Relaxed structures from a DFT study of a Si dangling bond (backed by two C and one N) near the interface of nitrided SiO2 on 4H-SiC(11-20)

They can include metastable forms and reference structures, such as a clean host or a free molecule. Learned potentials proposed many of the starting structures, and made any amorphous part.

A reaction's end (C68ClH4N12O60Si107, net moment 1 μB), relaxed in r2SCAN:
252
Lattice="10.6618 0 0 0 10.0772 0 0.2082 1.0451 27.3764" pbc="T T T"
Si 2.636 0.18 0.593
C 2.726 2.142 0.564
Si 0.951 2.892 0.632
Si 8.017 0.41 0.722
Si 9.952 5.397 0.68
Si 6.199 7.827 0.706
C 6.304 9.7 0.695
Si 6.273 2.866 0.779
N 0.878 4.655 0.847
Si 4.593 5.3 0.778
Si 0.934 7.854 0.765
N 1.006 9.617 0.844
N 7.858 2.161 0.9
N 6.216 4.618 0.894
N 4.625 7.051 0.903
N 10.009 7.148 0.893
C 0.043 2.139 2.127
C 8.937 4.679 2.12
C 7.206 7.184 2.147
C 3.62 9.671 2.122
Si 0.076 0.251 2.164
Si 5.377 0.275 2.194
C 5.35 2.158 2.24
Si 3.585 2.756 2.201
Si 8.914 2.788 2.168
C 3.585 4.654 2.217
Si 1.822 5.285 2.197
Si 7.168 5.297 2.194
C 1.875 7.166 2.212
Si 3.647 7.765 2.203
Si 8.98 7.811 2.175
C 8.963 9.712 2.152
Si 2.72 0.23 3.705
Si 8.07 0.26 3.727
C 2.695 2.13 3.723
C 8.065 2.163 3.74
Si 0.92 2.764 3.715
C 0.937 4.657 3.741
Si 9.823 5.295 3.72
C 9.832 7.196 3.742
Si 0.958 7.806 3.747
Si 6.299 7.811 3.727
C 0.94 9.699 3.733
C 6.287 9.703 3.722
Si 6.273 2.779 3.757
C 6.286 4.673 3.753
Si 4.496 5.287 3.758
C 4.518 7.187 3.761
Si 0.061 0.252 5.275
Si 5.394 0.251 5.266
C 0.051 2.145 5.266
C 5.381 2.146 5.281
Si 3.601 2.763 5.269
Si 8.94 2.774 5.277
C 3.605 4.653 5.284
C 8.94 4.663 5.265
Si 1.828 5.285 5.277
Si 7.165 5.296 5.284
C 1.843 7.182 5.28
C 7.176 7.19 5.269
Si 3.621 7.809 5.284
Si 8.95 7.812 5.277
C 3.615 9.698 5.258
C 8.946 9.701 5.269
C 2.717 2.145 6.813
C 8.048 2.149 6.812
Si 0.941 2.769 6.807
Si 6.271 2.773 6.815
C 0.942 4.657 6.814
C 6.275 4.662 6.819
Si 4.497 5.289 6.819
Si 9.831 5.293 6.807
C 4.505 7.185 6.822
C 9.837 7.187 6.811
Si 0.951 7.809 6.812
Si 6.281 7.811 6.807
C 0.948 9.697 6.818
C 6.278 9.699 6.806
Si 2.723 10.328 6.808
Si 8.055 10.332 6.808
C 5.38 2.149 8.345
C 10.714 2.145 8.346
Si 8.937 2.77 8.348
C 8.94 4.659 8.345
Si 1.831 5.29 8.349
C 1.84 7.184 8.344
C 7.171 7.187 8.34
Si 8.947 7.809 8.344
C 8.945 9.698 8.347
Si 5.388 10.332 8.343
Si 3.604 2.77 8.356
C 3.607 4.659 8.354
Si 7.165 5.294 8.351
Si 3.615 7.81 8.357
C 3.611 9.7 8.352
Si 10.721 10.329 8.361
C 2.712 2.146 9.903
C 8.043 2.148 9.88
Si 0.933 2.765 9.889
Si 6.267 2.774 9.879
C 0.939 4.654 9.884
C 6.274 4.663 9.888
Si 4.499 5.292 9.888
Si 9.825 5.288 9.885
C 4.51 7.189 9.896
C 9.84 7.182 9.875
Si 0.956 7.806 9.879
Si 6.287 7.813 9.877
C 0.948 9.695 9.913
C 6.279 9.701 9.875
Si 2.724 10.327 9.902
Si 8.057 10.332 9.885
C 10.705 2.14 11.423
C 5.378 2.158 11.41
Si 3.591 2.774 11.446
Si 8.921 2.76 11.427
C 3.62 4.666 11.424
C 8.925 4.654 11.43
Si 1.834 5.279 11.415
Si 7.152 5.297 11.426
C 1.849 7.186 11.401
C 7.177 7.195 11.408
Si 3.63 7.809 11.44
Si 8.965 7.812 11.408
C 8.941 9.702 11.426
Si 5.398 10.334 11.41
C 3.612 9.705 11.451
Si 10.719 10.321 11.466
Si 9.848 5.3 12.94
C 9.886 7.188 12.935
C 8.012 2.133 12.972
C 2.668 2.151 13.031
Si 0.89 2.733 12.993
Si 6.248 2.779 12.962
C 0.932 4.636 12.959
C 6.268 4.67 13.008
Si 4.481 5.297 12.987
C 4.552 7.179 13.008
Si 0.991 7.803 12.955
Si 6.317 7.806 12.97
C 6.294 9.703 12.956
Si 2.707 10.342 13.003
Si 8.072 10.31 12.991
C 0.95 9.689 13.073
N 2.003 7.113 14.218
N 10.57 2.016 14.3
N 5.227 2.151 14.251
N 3.49 4.631 14.3
N 7.319 7.147 14.273
N 9.006 9.596 14.338
Si 1.879 5.379 14.393
Si 8.936 7.833 14.418
Si 5.349 10.463 14.378
Si 8.978 2.791 14.457
Si 3.641 2.88 14.462
C 9.008 4.7 14.528
Si 7.249 5.386 14.453
Si 3.578 7.816 14.473
C 3.652 9.684 14.485
Si 10.594 10.348 14.563
H 3.139 10.041 15.389
O 6.324 10.145 15.621
O 0.923 5.165 15.716
O 9.659 7.139 15.723
O 6.499 4.89 15.806
Si 9.989 5.529 15.907
O 4.121 7.245 15.898
O 3.14 2.525 15.996
O 0.445 9.936 16.087
H 7.701 2.459 16.833
O 4.154 4.68 17.085
Si 5.741 5.005 17.209
Si 6.278 9.946 17.196
Cl 8.873 2.165 17.261
Si 3.292 3.354 17.4
O 9.555 5.148 17.42
Si 4.58 7.494 17.423
O 5.017 9.035 17.577
O 7.652 9.279 17.646
Si 0.553 9.95 17.723
O 5.835 6.518 17.75
O 6.159 1.302 17.882
O 1.858 3.654 18.048
O 0.59 1.403 18.213
O 6.365 3.909 18.218
O 1.931 9.28 18.239
O 3.421 7.221 18.515
O 10.025 9.201 18.543
O 4.105 2.576 18.579
Si 5.707 2.539 18.783
Si 0.995 2.711 19.044
Si 9.889 5.045 18.995
Si 8.481 9.292 19.024
O 0.45 6.058 19.341
O 10.342 3.555 19.446
Si 2.744 8.43 19.354
O 7.903 8.028 19.845
O 8.629 5.494 19.921
O 3.934 9.28 20.047
O 8.218 10.602 19.952
O 1.865 2.287 20.325
O 6.239 2.337 20.277
O 1.804 7.886 20.557
Si 0.67 6.77 20.782
Si 8.444 6.858 20.8
Si 7.165 1.202 20.983
O 9.912 7.387 21.274
Si 4.54 9.749 21.468
O 6.123 10.122 21.459
O 3.738 1.018 21.828
Si 2.376 1.864 21.776
O 1.04 5.673 21.92
O 8.024 1.951 22.137
O 7.467 6.611 22.054
O 1.18 1.012 22.475
O 4.285 8.56 22.532
O 9.669 4.097 22.644
O 2.708 3.169 22.674
Si 8.311 3.268 23.047
O 6.988 4.209 22.955
Si 10.831 5.127 23.177
Si 6.831 5.786 23.309
O 5.295 6.298 23.565
Si 4.933 7.876 23.841
O 10.167 6.344 23.977
O 6.385 8.532 24.049
Si 1.028 10.85 24.069
Si 2.322 3.388 24.226
O 1.183 4.514 24.265
O 10.139 10.72 24.432
O 1.918 9.588 24.507
O 8.582 2.786 24.577
O 7.678 5.976 24.686
O 1.66 2.049 24.844
O 8.882 8.254 25.034
O 7.563 10.521 25.006
O 3.606 3.761 25.107
Si 9.089 6.654 25.118
O 4.007 8.223 25.136
Si 8.898 1.329 25.192
Si 7.428 8.933 25.188
Si 2.85 9.179 25.763
Si 4.05 4.007 26.632
O 9.534 6.128 26.582
O 6.907 8.404 26.617
O 3.394 10.496 26.609
O 9.174 1.313 26.777
O 5.602 3.486 26.829
H 0.417 3.624 26.774
O 4.117 5.636 26.846
O 1.882 8.379 26.785
H 5.974 11.092 27.181

A reaction's end (C68ClH4N12O60Si107, net moment 1 μB), relaxed in r2SCAN:
252
Lattice="10.6618 0 0 0 10.0772 0 0.2082 1.0451 27.3764" pbc="T T T"
Si 2.639 0.177 0.595
C 2.728 2.138 0.562
Si 0.953 2.888 0.633
Si 8.021 0.407 0.724
Si 9.954 5.393 0.681
Si 6.202 7.823 0.707
C 6.308 9.696 0.698
Si 6.273 2.861 0.78
N 0.88 4.651 0.849
Si 4.594 5.294 0.776
Si 0.939 7.849 0.767
N 1.009 9.612 0.848
N 7.859 2.158 0.906
N 6.218 4.613 0.895
N 4.628 7.046 0.905
N 10.013 7.143 0.896
C 0.046 2.135 2.129
C 8.939 4.675 2.123
C 7.209 7.179 2.149
C 3.623 9.666 2.124
Si 0.08 0.246 2.167
Si 5.38 0.271 2.196
C 5.353 2.154 2.242
Si 3.588 2.752 2.2
Si 8.917 2.784 2.173
C 3.588 4.649 2.217
Si 1.825 5.28 2.199
Si 7.17 5.292 2.195
C 1.879 7.161 2.216
Si 3.65 7.761 2.204
Si 8.984 7.807 2.177
C 8.967 9.708 2.155
Si 2.724 0.226 3.707
Si 8.074 0.255 3.731
C 2.699 2.125 3.724
C 8.069 2.158 3.747
Si 0.924 2.759 3.717
C 0.94 4.652 3.743
Si 9.827 5.29 3.723
C 9.835 7.191 3.745
Si 0.962 7.801 3.749
Si 6.303 7.806 3.728
C 0.944 9.694 3.736
C 6.291 9.698 3.725
Si 6.276 2.774 3.76
C 6.29 4.668 3.756
Si 4.499 5.282 3.758
C 4.522 7.183 3.762
Si 0.066 0.247 5.277
Si 5.399 0.246 5.269
C 0.055 2.14 5.27
C 5.387 2.142 5.286
Si 3.605 2.758 5.271
Si 8.944 2.769 5.285
C 3.61 4.648 5.286
C 8.944 4.658 5.27
Si 1.832 5.28 5.279
Si 7.169 5.291 5.286
C 1.847 7.178 5.282
C 7.18 7.185 5.272
Si 3.625 7.804 5.286
Si 8.955 7.808 5.28
C 3.619 9.693 5.261
C 8.95 9.696 5.273
C 2.723 2.14 6.816
C 8.054 2.144 6.824
Si 0.946 2.764 6.81
Si 6.276 2.768 6.821
C 0.948 4.652 6.817
C 6.28 4.657 6.823
Si 4.502 5.284 6.821
Si 9.836 5.287 6.811
C 4.51 7.18 6.824
C 9.842 7.181 6.815
Si 0.956 7.804 6.815
Si 6.286 7.806 6.808
C 0.953 9.692 6.821
C 6.283 9.694 6.809
Si 2.728 10.323 6.81
Si 8.06 10.327 6.814
C 10.721 2.139 8.35
C 1.846 7.179 8.346
C 7.177 7.182 8.341
Si 8.953 7.804 8.348
Si 5.394 10.327 8.346
C 5.388 2.144 8.354
Si 3.612 2.765 8.36
Si 8.944 2.765 8.362
C 3.613 4.654 8.357
C 8.945 4.653 8.352
Si 1.837 5.285 8.352
Si 7.171 5.288 8.355
Si 3.622 7.805 8.359
C 3.617 9.695 8.354
C 8.951 9.694 8.353
Si 0.065 10.323 8.364
C 2.723 2.141 9.908
C 8.051 2.142 9.906
Si 0.943 2.76 9.89
Si 6.274 2.769 9.891
C 0.946 4.649 9.887
C 6.28 4.658 9.893
Si 4.506 5.287 9.891
Si 9.831 5.281 9.891
C 4.517 7.184 9.897
C 9.847 7.176 9.879
Si 0.964 7.801 9.881
Si 6.293 7.807 9.878
C 0.955 9.69 9.914
C 6.285 9.695 9.878
Si 2.732 10.322 9.903
Si 8.063 10.324 9.893
C 10.716 2.134 11.421
C 5.397 2.156 11.427
C 8.931 4.645 11.438
C 3.627 4.662 11.428
Si 1.842 5.275 11.418
Si 7.157 5.292 11.432
C 1.858 7.181 11.403
C 7.184 7.189 11.407
Si 3.639 7.804 11.441
Si 8.972 7.805 11.412
C 8.947 9.696 11.432
Si 5.408 10.332 11.413
Si 3.606 2.769 11.452
Si 8.937 2.752 11.451
C 3.621 9.701 11.451
Si 10.726 10.314 11.466
Si 9.854 5.295 12.944
C 9.896 7.178 12.939
C 2.674 2.146 13.031
C 8.041 2.121 13.041
Si 0.903 2.728 12.984
Si 6.268 2.78 12.995
C 0.938 4.631 12.961
C 6.274 4.67 13.015
Si 4.487 5.292 12.991
C 4.561 7.175 13.009
Si 1.001 7.795 12.957
Si 6.327 7.803 12.968
C 6.301 9.698 12.956
Si 2.711 10.336 12.999
Si 8.082 10.297 13.005
C 0.957 9.683 13.068
N 5.205 2.132 14.245
N 2.012 7.106 14.221
N 10.586 2.019 14.284
N 3.493 4.627 14.303
N 7.338 7.154 14.261
N 9.023 9.585 14.335
Si 1.884 5.374 14.398
Si 8.95 7.83 14.418
Si 5.343 10.443 14.376
Si 9.015 2.801 14.524
Si 3.629 2.877 14.472
C 9.01 4.692 14.54
Si 7.247 5.397 14.463
Si 3.587 7.81 14.473
C 3.648 9.676 14.48
Si 10.608 10.344 14.556
H 7.003 2.997 15.025
H 3.139 10.033 15.386
O 6.313 10.132 15.616
O 0.925 5.16 15.721
O 9.67 7.138 15.725
O 6.45 5.033 15.822
Si 9.992 5.529 15.912
O 4.151 7.261 15.895
O 3.137 2.527 16.005
O 0.46 9.919 16.073
Cl 8.629 2.162 16.454
O 4.132 4.688 17.104
Si 5.715 5.047 17.238
Si 6.293 9.97 17.197
Si 3.288 3.349 17.418
O 9.533 5.136 17.409
Si 4.564 7.536 17.431
O 5.021 9.07 17.586
O 7.667 9.285 17.629
Si 0.519 9.971 17.712
O 5.785 6.546 17.826
O 6.218 1.313 17.902
O 1.842 3.619 18.056
O 0.438 1.43 18.16
O 6.375 3.947 18.21
O 1.92 9.389 18.274
O 3.349 7.274 18.462
O 10.022 9.17 18.531
O 4.133 2.574 18.574
Si 5.743 2.564 18.763
Si 0.917 2.692 19.014
Si 9.848 5.045 18.987
Si 8.481 9.3 19.015
O 0.425 6.036 19.342
Si 2.715 8.47 19.346
O 10.264 3.541 19.41
O 8.591 5.516 19.903
O 7.885 8.059 19.858
O 8.231 10.634 19.916
O 3.939 9.258 20.048
O 1.781 2.242 20.298
O 6.268 2.38 20.266
O 1.771 7.901 20.534
Si 0.653 6.771 20.77
Si 8.424 6.873 20.795
Si 7.178 1.228 20.959
O 9.896 7.385 21.267
O 6.126 10.152 21.43
Si 4.544 9.768 21.452
Si 2.342 1.854 21.744
O 3.722 1.034 21.778
O 1.04 5.689 21.917
O 8.037 1.957 22.128
O 7.456 6.621 22.053
O 1.174 0.985 22.471
O 4.297 8.596 22.539
O 2.672 3.162 22.644
O 9.673 4.105 22.64
Si 8.316 3.272 23.042
O 6.993 4.214 22.956
Si 10.835 5.135 23.173
Si 6.829 5.792 23.309
O 5.294 6.31 23.563
Si 4.939 7.89 23.839
O 10.17 6.346 23.981
O 6.395 8.537 24.049
Si 1.029 10.841 24.066
Si 2.321 3.384 24.205
O 1.191 4.52 24.258
O 10.141 10.717 24.437
O 1.917 9.582 24.513
O 8.589 2.787 24.571
O 7.677 5.982 24.686
O 1.661 2.047 24.83
O 8.888 8.256 25.043
O 7.566 10.524 25.015
O 3.606 3.751 25.093
Si 9.09 6.655 25.121
O 4.015 8.228 25.138
Si 8.902 1.332 25.193
Si 7.434 8.935 25.192
Si 2.854 9.177 25.765
Si 4.05 4.001 26.621
O 9.533 6.124 26.585
O 6.909 8.402 26.619
O 3.397 10.496 26.61
O 9.179 1.319 26.78
O 5.603 3.481 26.828
H 0.418 3.621 26.775
O 4.119 5.629 26.843
O 1.89 8.374 26.79
H 5.978 11.088 27.183

A reaction's end (C68ClH4N12O60Si107, net moment 1 μB), relaxed in r2SCAN:
252
Lattice="10.6618 0 0 0 10.0772 0 0.2082 1.0451 27.3764" pbc="T T T"
Si 2.637 0.179 0.598
C 2.726 2.142 0.575
Si 0.951 2.892 0.639
Si 8.019 0.41 0.726
Si 9.951 5.396 0.683
Si 6.2 7.827 0.709
C 6.305 9.701 0.701
Si 6.274 2.866 0.788
Si 4.594 5.302 0.787
Si 0.936 7.853 0.768
N 7.858 2.161 0.909
N 6.217 4.619 0.903
N 0.878 4.655 0.854
N 4.627 7.052 0.912
N 10.01 7.147 0.899
N 1.006 9.616 0.851
C 0.043 2.139 2.134
C 8.937 4.679 2.127
C 3.62 9.671 2.129
Si 0.076 0.25 2.17
Si 5.377 0.275 2.199
C 5.35 2.158 2.249
Si 3.585 2.756 2.209
Si 8.914 2.789 2.176
C 3.585 4.654 2.226
Si 1.821 5.285 2.203
Si 7.168 5.298 2.201
C 1.875 7.166 2.219
C 7.206 7.184 2.153
Si 3.647 7.766 2.209
Si 8.981 7.811 2.18
C 8.963 9.712 2.158
Si 2.72 0.231 3.711
Si 8.07 0.26 3.733
C 2.694 2.13 3.731
C 8.064 2.163 3.749
Si 0.919 2.764 3.722
C 0.936 4.657 3.748
Si 9.823 5.295 3.725
C 9.831 7.196 3.749
Si 6.299 7.811 3.732
C 0.939 9.699 3.74
C 6.287 9.703 3.729
Si 6.272 2.779 3.764
C 6.286 4.673 3.761
Si 4.495 5.287 3.765
C 4.518 7.188 3.768
Si 0.958 7.806 3.752
Si 0.06 0.252 5.281
Si 5.394 0.251 5.272
C 0.05 2.145 5.274
C 5.381 2.147 5.289
Si 3.6 2.763 5.276
Si 8.939 2.774 5.285
C 3.604 4.653 5.292
C 8.939 4.663 5.272
Si 1.827 5.285 5.283
Si 7.165 5.296 5.289
C 1.842 7.183 5.286
C 7.175 7.19 5.276
Si 3.62 7.809 5.29
Si 8.95 7.813 5.283
C 3.614 9.698 5.265
C 8.945 9.701 5.276
C 2.715 2.145 6.821
C 8.046 2.149 6.822
Si 0.94 2.769 6.813
Si 6.269 2.773 6.821
C 0.941 4.657 6.821
C 6.273 4.662 6.825
Si 4.496 5.289 6.825
Si 9.83 5.293 6.812
C 4.503 7.185 6.829
C 9.836 7.187 6.818
Si 0.95 7.809 6.818
Si 6.279 7.812 6.812
C 0.946 9.698 6.825
C 6.276 9.7 6.813
Si 2.722 10.328 6.814
Si 8.054 10.332 6.815
C 7.169 7.187 8.346
Si 5.386 10.332 8.349
C 5.378 2.149 8.352
C 10.712 2.145 8.353
Si 3.603 2.771 8.363
Si 8.936 2.771 8.355
C 3.605 4.659 8.36
C 8.938 4.659 8.352
Si 1.829 5.29 8.354
Si 7.163 5.294 8.356
C 1.838 7.185 8.35
Si 3.614 7.811 8.363
Si 8.945 7.81 8.35
C 3.609 9.7 8.36
C 8.943 9.698 8.355
Si 10.719 10.329 8.368
C 2.71 2.146 9.91
C 8.039 2.147 9.892
Si 0.933 2.765 9.894
Si 6.262 2.775 9.884
C 0.937 4.655 9.89
C 6.271 4.663 9.893
Si 4.496 5.292 9.893
Si 9.824 5.289 9.889
C 4.508 7.189 9.902
C 9.838 7.183 9.882
Si 0.955 7.807 9.885
Si 6.284 7.813 9.883
C 0.946 9.696 9.92
C 6.276 9.7 9.883
Si 2.722 10.327 9.909
Si 8.054 10.329 9.892
C 10.704 2.14 11.43
C 5.375 2.157 11.415
Si 8.923 2.762 11.427
C 3.617 4.666 11.43
C 8.923 4.654 11.434
Si 1.833 5.281 11.42
Si 7.148 5.298 11.429
C 1.846 7.187 11.408
C 7.174 7.195 11.414
Si 3.628 7.809 11.447
Si 8.961 7.812 11.414
C 8.939 9.703 11.435
Si 5.396 10.333 11.418
Si 3.588 2.774 11.454
C 3.609 9.706 11.459
Si 10.718 10.319 11.473
Si 9.849 5.304 12.939
C 9.881 7.187 12.944
C 2.665 2.15 13.043
C 8.006 2.134 12.991
Si 0.894 2.734 12.996
Si 6.236 2.783 12.967
C 0.93 4.636 12.964
C 6.263 4.671 13.006
Si 4.476 5.298 12.992
C 4.548 7.18 13.014
Si 0.989 7.803 12.964
Si 6.313 7.806 12.976
C 6.292 9.704 12.965
Si 2.706 10.34 13.015
Si 8.07 10.303 13.001
C 0.946 9.691 13.08
N 2 7.113 14.223
N 10.555 2.022 14.305
N 5.221 2.152 14.252
N 3.485 4.631 14.302
N 7.317 7.144 14.276
N 9.004 9.595 14.346
Si 8.999 2.815 14.417
Si 1.878 5.38 14.401
Si 8.931 7.831 14.428
Si 5.348 10.465 14.393
Si 3.639 2.882 14.478
C 9.003 4.692 14.532
Si 7.239 5.385 14.454
Si 3.577 7.814 14.484
C 3.652 9.683 14.496
Si 10.593 10.343 14.576
H 3.139 10.037 15.4
O 6.331 10.163 15.63
O 0.917 5.16 15.718
O 9.656 7.131 15.725
H 8.259 2.277 15.767
O 6.493 4.872 15.791
Si 9.985 5.522 15.919
O 4.116 7.227 15.898
O 3.144 2.528 16.008
O 0.463 9.935 16.084
O 4.167 4.678 17.081
Cl 8.857 2.096 17.217
Si 5.759 4.99 17.209
Si 6.284 9.943 17.208
Si 3.302 3.359 17.417
O 9.536 5.145 17.42
Si 4.601 7.475 17.419
O 5.017 9.019 17.554
O 7.646 9.247 17.648
O 5.87 6.513 17.721
Si 0.571 9.926 17.726
O 6.135 1.261 17.939
O 1.859 3.66 18.048
O 6.38 3.916 18.229
O 1.923 9.169 18.195
O 0.719 1.345 18.27
O 3.467 7.175 18.531
O 10.026 9.197 18.536
O 4.121 2.595 18.594
Si 5.731 2.542 18.785
Si 1.006 2.707 19.045
Si 9.868 5.007 18.993
Si 8.484 9.289 19.02
Si 2.751 8.379 19.342
O 10.307 3.503 19.404
O 0.446 5.998 19.35
O 8.618 5.475 19.924
O 7.92 8.025 19.855
O 8.226 10.603 19.945
O 3.914 9.267 20.035
O 6.261 2.359 20.286
O 1.861 2.375 20.363
O 1.815 7.832 20.547
Si 0.676 6.724 20.781
Si 8.45 6.844 20.8
Si 7.168 1.202 20.974
O 9.924 7.352 21.274
Si 4.533 9.749 21.446
O 6.117 10.119 21.43
O 3.737 1.022 21.8
Si 2.386 1.887 21.784
O 1.047 5.641 21.932
O 8.021 1.933 22.149
O 7.473 6.604 22.057
O 1.191 1.029 22.484
O 4.286 8.57 22.528
O 9.662 4.084 22.646
O 2.74 3.166 22.707
Si 8.303 3.256 23.049
O 6.983 4.202 22.961
Si 10.826 5.108 23.184
Si 6.83 5.781 23.308
O 5.296 6.303 23.561
Si 4.934 7.882 23.834
O 10.165 6.33 23.983
O 6.386 8.536 24.05
Si 1.034 10.852 24.074
Si 2.324 3.383 24.246
O 1.17 4.493 24.28
O 10.144 10.723 24.437
O 1.916 9.585 24.51
O 8.577 2.783 24.583
O 7.672 5.972 24.69
O 1.67 2.04 24.866
O 8.882 8.246 25.038
O 7.568 10.517 25.017
O 3.603 3.769 25.126
Si 9.086 6.646 25.12
O 4.01 8.225 25.134
Si 8.9 1.328 25.196
Si 7.43 8.928 25.191
Si 2.852 9.177 25.764
Si 4.051 4.011 26.646
O 9.531 6.125 26.588
O 6.907 8.402 26.622
O 3.396 10.494 26.616
O 9.177 1.316 26.784
O 5.602 3.487 26.84
H 0.417 3.622 26.782
O 1.885 8.378 26.79
O 4.117 5.639 26.859
H 5.975 11.093 27.186
